Relaxed surfaces of Nb2O5 (C2/c)

Miller indices refer to the conventional cell with roughly a = 12.7 Å, b = 4.9 Å, c = 5.6 Å, beta = 105.0°. A slab's termination, or an adsorbate's site, needn't be the most stable one. Unless it was free, the lattice is the bulk crystal's, which may come from another functional.

A (111) slab (12 Nb and 30 O atoms), relaxed in r2SCAN:
42
Lattice="6.8491 0 0 -0.4386 7.4075 0 0 0 24.1312" pbc="T T F"
O 0.865 3.849 7.379
O 4.784 3.172 7.498
O 1.346 0.46 7.826
O 5.788 6.045 7.92
O 2.795 5.786 8.091
Nb 0.808 5.648 8.151
Nb 1.113 2.2 8.366
O 4.494 0.746 8.773
Nb 4.57 2.732 9.134
Nb 4.274 6.379 9.064
O 2.603 2.668 9.311
O 6.55 2.154 9.578
O 0.666 5.203 9.846
O 4.923 4.495 10.016
O 5.671 6.992 10.724
O 3.085 6.33 10.762
O 4.464 1.822 11.345
O 1.527 1.237 11.644
Nb 6.171 5.014 11.596
Nb 6.462 1.219 11.67
O 6.565 3.281 11.937
O 2.625 3.803 12.194
Nb 3.02 2.071 12.535
O 0.814 5.847 12.487
Nb 2.729 5.865 12.461
O 4.726 5.262 12.786
O 3.519 0.093 13.408
O 6.105 0.755 13.369
O 4.267 2.59 14.115
O 1.675 1.881 14.285
O 2.64 4.931 14.554
O -0.262 4.417 14.82
Nb 4.62 4.353 14.997
Nb 4.916 0.706 15.067
O 4.696 6.339 15.358
Nb 1.228 4.885 15.765
O 6.396 1.299 16.04
Nb 1.533 1.437 15.98
O 3.402 1.04 16.211
O 0.995 6.625 16.305
O 4.406 3.913 16.633
O 1.476 3.235 16.752

A (111) slab with OH added as an adsorbate (1 H, 12 Nb and 31 O atoms, net moment 1 μB), relaxed in r2SCAN with the first 21 atoms held:
44
Lattice="6.8491 0 0 -0.4386 7.4075 0 0 0 24.1312" pbc="T T F"
O 0.865 3.849 6.129
O 4.784 3.172 6.248
O 1.346 0.46 6.576
O 5.788 6.045 6.67
O 2.795 5.786 6.841
Nb 0.808 5.648 6.901
Nb 1.113 2.2 7.116
O 4.494 0.746 7.523
Nb 4.274 6.379 7.814
Nb 4.57 2.732 7.884
O 2.603 2.668 8.061
O 6.55 2.154 8.328
O 0.666 5.203 8.596
O 4.923 4.495 8.766
O 3.085 6.33 9.512
O 5.671 6.992 9.474
O 4.464 1.822 10.095
Nb 6.171 5.014 10.346
O 1.527 1.237 10.394
Nb 6.462 1.219 10.42
O 6.565 3.281 10.687
O 2.649 3.847 10.865
O 0.816 5.839 11.239
Nb 2.721 5.859 11.215
Nb 3.004 2.117 11.256
O 4.754 5.255 11.58
O 3.507 0.128 12.132
O 6.091 0.732 12.106
O 1.624 2.096 12.883
O 4.275 2.635 12.855
O 2.667 4.947 13.311
Nb 4.808 0.686 13.749
Nb 4.682 4.359 13.794
O -0.238 4.505 14.033
O 4.699 6.357 14.094
Nb 1.373 1.471 14.521
O 0.867 6.824 14.547
O 6.256 1.407 14.711
O 3.22 0.897 14.835
Nb 1.479 4.83 14.757
O 4.094 3.989 15.374
O 1.49 3.061 15.524
O 1.975 5.595 16.432
H 2.769 5.185 16.807

A (111) slab with OH added as an adsorbate (1 H, 12 Nb and 31 O atoms, net moment 1 μB), relaxed in r2SCAN with the first 21 atoms held:
44
Lattice="6.8491 0 0 -0.4386 7.4075 0 0 0 24.1312" pbc="T T F"
O 0.865 3.849 6.129
O 4.784 3.172 6.248
O 1.346 0.46 6.576
O 5.788 6.045 6.67
O 2.795 5.786 6.841
Nb 0.808 5.648 6.901
Nb 1.113 2.2 7.116
O 4.494 0.746 7.523
Nb 4.274 6.379 7.814
Nb 4.57 2.732 7.884
O 2.603 2.668 8.061
O 6.55 2.154 8.328
O 0.666 5.203 8.596
O 4.923 4.495 8.766
O 3.085 6.33 9.512
O 5.671 6.992 9.474
O 4.464 1.822 10.095
Nb 6.171 5.014 10.346
O 1.527 1.237 10.394
Nb 6.462 1.219 10.42
O 6.565 3.281 10.687
O 2.644 3.847 10.862
O 0.793 5.866 11.228
Nb 2.694 5.878 11.227
Nb 3.005 2.12 11.256
O 4.762 5.227 11.624
O 3.52 0.142 12.124
O 6.119 0.747 12.107
O 4.3 2.64 12.841
O 1.671 2.089 12.957
O 2.615 5.047 13.204
Nb 4.689 4.412 13.726
Nb 4.835 0.741 13.754
O 6.563 4.318 14.115
O 4.83 6.374 14.056
H -0.294 6.518 14.529
Nb 1.449 1.392 14.576
O 0.672 6.699 14.566
O 6.282 1.367 14.72
Nb 1.571 4.682 14.744
O 3.292 0.895 14.856
O 3.72 4.129 15.199
O 1.449 2.946 15.612
O 1.816 5.75 16.259

A (111) slab (12 Nb and 30 O atoms), relaxed in HSE06+D4 with the first 21 atoms held:
42
Lattice="6.8491 0 0 -0.4386 7.4075 0 0 0 24.1312" pbc="T T F"
O 0.865 3.849 6.129
O 4.784 3.172 6.248
O 1.346 0.46 6.576
O 5.788 6.045 6.67
O 2.795 5.786 6.841
Nb 0.808 5.648 6.901
Nb 1.113 2.2 7.116
O 4.494 0.746 7.523
Nb 4.274 6.379 7.814
Nb 4.57 2.732 7.884
O 2.603 2.668 8.061
O 6.55 2.154 8.328
O 0.666 5.203 8.596
O 4.923 4.495 8.766
O 3.085 6.33 9.512
O 5.671 6.992 9.474
O 4.464 1.822 10.095
Nb 6.171 5.014 10.346
O 1.527 1.237 10.394
Nb 6.462 1.219 10.42
O 6.565 3.281 10.687
O 2.639 3.793 10.928
O 0.821 5.829 11.214
Nb 2.727 5.856 11.189
Nb 3.017 2.07 11.261
O 4.722 5.257 11.51
O 3.516 0.08 12.118
O 6.093 0.745 12.091
O 4.255 2.574 12.841
O 1.671 1.863 12.993
O 2.629 4.918 13.265
O 6.563 4.417 13.53
Nb 4.603 4.342 13.698
Nb 4.896 0.682 13.777
O 4.668 6.329 14.05
Nb 1.208 4.867 14.453
O 6.391 1.258 14.725
Nb 1.518 1.423 14.67
O 3.376 1.013 14.899
O 0.99 6.583 15
O 4.402 3.915 15.322
O 1.458 3.211 15.421

A (111) slab with OH added as an adsorbate (1 H, 12 Nb and 31 O atoms, net moment 1 μB), relaxed in HSE06+D4 with the first 21 atoms held:
44
Lattice="6.8491 0 0 -0.4386 7.4075 0 0 0 24.1312" pbc="T T F"
O 0.865 3.849 6.129
O 4.784 3.172 6.248
O 1.346 0.46 6.576
O 5.788 6.045 6.67
O 2.795 5.786 6.841
Nb 0.808 5.648 6.901
Nb 1.113 2.2 7.116
O 4.494 0.746 7.523
Nb 4.274 6.379 7.814
Nb 4.57 2.732 7.884
O 2.603 2.668 8.061
O 6.55 2.154 8.328
O 0.666 5.203 8.596
O 4.923 4.495 8.766
O 3.085 6.33 9.512
O 5.671 6.992 9.474
O 4.464 1.822 10.095
Nb 6.171 5.014 10.346
O 1.527 1.237 10.394
Nb 6.462 1.219 10.42
O 6.565 3.281 10.687
O 2.653 3.833 10.855
Nb 3.004 2.118 11.234
O 0.801 5.845 11.206
Nb 2.696 5.868 11.203
O 4.755 5.221 11.593
O 3.521 0.119 12.092
O 6.103 0.739 12.081
O 4.282 2.621 12.822
O 1.665 2.034 12.907
O 2.606 5.018 13.178
Nb 4.82 0.715 13.719
Nb 4.671 4.395 13.691
O 6.553 4.325 14.049
O 4.813 6.364 14.007
H -0.306 6.517 14.447
Nb 1.439 1.366 14.517
O 0.658 6.678 14.526
O 6.277 1.341 14.658
Nb 1.522 4.682 14.676
O 3.272 0.873 14.8
O 3.752 4.127 15.157
O 1.446 2.948 15.501
O 1.812 5.697 16.226

A (111) slab with OH added as an adsorbate (1 H, 12 Nb and 31 O atoms, net moment 1 μB), relaxed in HSE06+D4 with the first 21 atoms held:
44
Lattice="6.8491 0 0 -0.4386 7.4075 0 0 0 24.1312" pbc="T T F"
O 0.865 3.849 6.129
O 4.784 3.172 6.248
O 1.346 0.46 6.576
O 5.788 6.045 6.67
O 2.795 5.786 6.841
Nb 0.808 5.648 6.901
Nb 1.113 2.2 7.116
O 4.494 0.746 7.523
Nb 4.274 6.379 7.814
Nb 4.57 2.732 7.884
O 2.603 2.668 8.061
O 6.55 2.154 8.328
O 0.666 5.203 8.596
O 4.923 4.495 8.766
O 3.085 6.33 9.512
O 5.671 6.992 9.474
O 4.464 1.822 10.095
Nb 6.171 5.014 10.346
O 1.527 1.237 10.394
Nb 6.462 1.219 10.42
O 6.565 3.281 10.687
O 2.66 3.835 10.858
Nb 3.005 2.115 11.232
O 0.826 5.818 11.216
Nb 2.723 5.849 11.19
O 4.746 5.253 11.545
O 3.503 0.109 12.1
O 6.074 0.724 12.077
O 1.616 2.081 12.845
O 4.254 2.612 12.831
O 2.652 4.916 13.292
Nb 4.787 0.66 13.718
Nb 4.649 4.339 13.755
O 6.581 4.491 13.921
O 4.665 6.34 14.051
O 0.832 6.811 14.448
Nb 1.371 1.459 14.463
O 6.263 1.358 14.645
Nb 1.408 4.797 14.668
O 3.196 0.884 14.775
O 4.167 3.946 15.34
O 1.475 3.061 15.443
O 1.896 5.574 16.327
H 2.64 5.135 16.759
